Relaxed structures from a DFT study of the hcp Ru(0001) / fcc Ir(111) junction

They can include metastable forms and reference structures, such as a clean host or a free molecule. Learned potentials proposed many of the starting structures, and made any amorphous part.

The stack (Ir20Ru20), relaxed in r2SCAN under constraints:
40
Lattice="5.4232 0 0 -2.7116 4.6966 0 0 0 33" pbc="T T F"
Ru 0 1.566 6.5
Ru 2.712 1.566 6.5
Ru -1.356 3.914 6.5
Ru 1.356 3.914 6.5
Ru 0 0 8.628
Ru 2.712 0 8.628
Ru -1.356 2.348 8.628
Ru 1.356 2.348 8.628
Ru 0.001 1.567 10.751
Ru 2.713 1.567 10.751
Ru -1.355 3.916 10.751
Ru 1.357 3.916 10.751
Ru 0.003 0 12.89
Ru 2.715 0 12.89
Ru -1.353 2.348 12.89
Ru 1.359 2.348 12.89
Ru 0.003 1.566 15
Ru 2.715 1.566 15
Ru -1.352 3.914 15
Ru 1.359 3.914 15
Ir 0.003 0.001 17.173
Ir 2.715 0.001 17.173
Ir -1.352 2.349 17.173
Ir 1.359 2.349 17.173
Ir 1.359 0.783 19.429
Ir 4.071 0.783 19.429
Ir 0.003 3.131 19.429
Ir 2.715 3.131 19.429
Ir 0.005 1.565 21.656
Ir 2.717 1.565 21.656
Ir -1.35 3.913 21.656
Ir 1.361 3.913 21.656
Ir -1.352 2.348 23.858
Ir 1.36 2.348 23.858
Ir -2.708 4.696 23.858
Ir 0.004 4.696 23.858
Ir 1.36 0.782 26.081
Ir 4.071 0.782 26.081
Ir 0.004 3.131 26.081
Ir 2.715 3.131 26.081

The stack (Ir20Ru20), relaxed in r2SCAN under constraints:
40
Lattice="5.4232 0 0 -2.7116 4.6966 0 0 0 33" pbc="T T F"
Ru 0 1.566 6.5
Ru 2.712 1.566 6.5
Ru -1.356 3.914 6.5
Ru 1.356 3.914 6.5
Ru 0 0 8.628
Ru 2.712 0 8.628
Ru -1.356 2.348 8.628
Ru 1.356 2.348 8.628
Ru 0.002 1.568 10.752
Ru 2.714 1.568 10.752
Ru -1.354 3.916 10.752
Ru 1.358 3.916 10.752
Ru 0.003 0.001 12.894
Ru 2.714 0.001 12.894
Ru -1.353 2.349 12.894
Ru 1.358 2.349 12.894
Ru 0.003 1.566 14.998
Ru 2.715 1.566 14.998
Ru -1.353 3.915 14.998
Ru 1.359 3.915 14.998
Ir 0.002 0 17.171
Ir 2.714 0 17.171
Ir -1.354 2.349 17.171
Ir 1.358 2.349 17.171
Ir 0.003 1.566 19.412
Ir 2.715 1.566 19.412
Ir -1.353 3.914 19.412
Ir 1.359 3.914 19.412
Ir 1.358 0.782 21.641
Ir 4.07 0.782 21.641
Ir 0.002 3.13 21.641
Ir 2.714 3.13 21.641
Ir -1.353 2.348 23.844
Ir 1.359 2.348 23.844
Ir -2.708 4.696 23.844
Ir 0.003 4.696 23.844
Ir 0.003 1.565 26.067
Ir 2.715 1.565 26.067
Ir -1.353 3.913 26.067
Ir 1.359 3.913 26.067

The stack (Ir20Ru20), relaxed in r2SCAN under constraints:
40
Lattice="5.4232 0 0 -2.7116 4.6966 0 0 0 33" pbc="T T F"
Ru 0 1.566 6.5
Ru 2.712 1.566 6.5
Ru -1.356 3.914 6.5
Ru 1.356 3.914 6.5
Ru 0 0 8.628
Ru 2.712 0 8.628
Ru -1.356 2.348 8.628
Ru 1.356 2.348 8.628
Ru 0.001 1.568 10.749
Ru 2.713 1.568 10.749
Ru -1.355 3.917 10.749
Ru 1.357 3.917 10.749
Ru 0.002 0.001 12.891
Ru 2.714 0.001 12.891
Ru -1.353 2.35 12.891
Ru 1.358 2.35 12.891
Ru 0.003 1.568 15.004
Ru 2.714 1.568 15.004
Ru -1.353 3.916 15.004
Ru 1.359 3.916 15.004
Ir 0.004 0.002 17.163
Ir 2.716 0.002 17.163
Ir -1.352 2.35 17.163
Ir 1.36 2.35 17.163
Ir 1.359 0.786 19.432
Ir 4.07 0.786 19.432
Ir 0.003 3.134 19.432
Ir 2.714 3.134 19.432
Ir 0.003 0.002 21.667
Ir 2.714 0.002 21.667
Ir -1.353 2.35 21.667
Ir 1.359 2.35 21.667
Ir 0.004 1.567 23.861
Ir 2.716 1.567 23.861
Ir -1.352 3.915 23.861
Ir 1.36 3.915 23.861
Ir 1.36 0.784 26.084
Ir 4.071 0.784 26.084
Ir 0.004 3.132 26.084
Ir 2.716 3.132 26.084

The stack (Ir20Ru20), relaxed in r2SCAN under constraints:
40
Lattice="5.4232 0 0 -2.7116 4.6966 0 0 0 33" pbc="T T F"
Ru 0 1.566 6.5
Ru 2.712 1.566 6.5
Ru -1.356 3.914 6.5
Ru 1.356 3.914 6.5
Ru 0 0 8.628
Ru 2.712 0 8.628
Ru -1.356 2.348 8.628
Ru 1.356 2.348 8.628
Ru 0.002 1.568 10.749
Ru 2.714 1.568 10.749
Ru -1.354 3.916 10.749
Ru 1.358 3.916 10.749
Ru 0.004 0.001 12.896
Ru 2.716 0.001 12.896
Ru -1.352 2.349 12.896
Ru 1.36 2.349 12.896
Ru 0.004 1.567 15.001
Ru 2.716 1.567 15.001
Ru -1.352 3.916 15.001
Ru 1.36 3.916 15.001
Ir 0.003 0 17.158
Ir 2.715 0 17.158
Ir -1.352 2.348 17.158
Ir 1.359 2.348 17.158
Ir 0.002 1.567 19.413
Ir 2.714 1.567 19.413
Ir -1.354 3.915 19.413
Ir 1.358 3.915 19.413
Ir 0.002 0.002 21.645
Ir 2.713 0.002 21.645
Ir -1.354 2.35 21.645
Ir 1.358 2.35 21.645
Ir 1.356 0.784 23.843
Ir 4.067 0.784 23.843
Ir 0 3.132 23.843
Ir 2.712 3.132 23.843
Ir 0 1.567 26.066
Ir 2.712 1.567 26.066
Ir -1.356 3.915 26.066
Ir 1.356 3.915 26.066

One of the parted halves (Ru20), relaxed in r2SCAN with the first 8 atoms held:
20
Lattice="5.4232 0 0 -2.7116 4.6966 0 0 0 33" pbc="T T F"
Ru 0 1.566 6.5
Ru 2.712 1.566 6.5
Ru -1.356 3.914 6.5
Ru 1.356 3.914 6.5
Ru 0 0 8.628
Ru 2.712 0 8.628
Ru -1.356 2.348 8.628
Ru 1.356 2.348 8.628
Ru 0.001 1.571 10.757
Ru 2.712 1.571 10.757
Ru -1.356 3.919 10.757
Ru 1.356 3.919 10.757
Ru 0.001 0 12.903
Ru 2.712 0 12.902
Ru -1.355 2.348 12.901
Ru 1.357 2.348 12.903
Ru 0.002 1.566 14.949
Ru 2.71 1.566 14.949
Ru -1.356 3.917 14.949
Ru 1.357 3.915 14.948

One of the parted halves (Ir20), relaxed in r2SCAN with the first 8 atoms held:
20
Lattice="5.4232 0 0 -2.7116 4.6966 0 0 0 33" pbc="T T F"
Ir -1.352 2.348 23.858
Ir 1.36 2.348 23.858
Ir -2.708 4.696 23.858
Ir 0.004 4.696 23.858
Ir 1.36 0.782 26.081
Ir 4.071 0.782 26.081
Ir 0.004 3.131 26.081
Ir 2.715 3.131 26.081
Ir -1.347 2.348 17.249
Ir 1.364 2.347 17.249
Ir -2.703 4.696 17.249
Ir 0.008 4.696 17.248
Ir 1.367 0.784 19.424
Ir 4.078 0.784 19.424
Ir 0.011 3.132 19.424
Ir 2.722 3.132 19.424
Ir 0.007 1.566 21.645
Ir 2.719 1.566 21.646
Ir -1.349 3.914 21.645
Ir 1.363 3.914 21.645
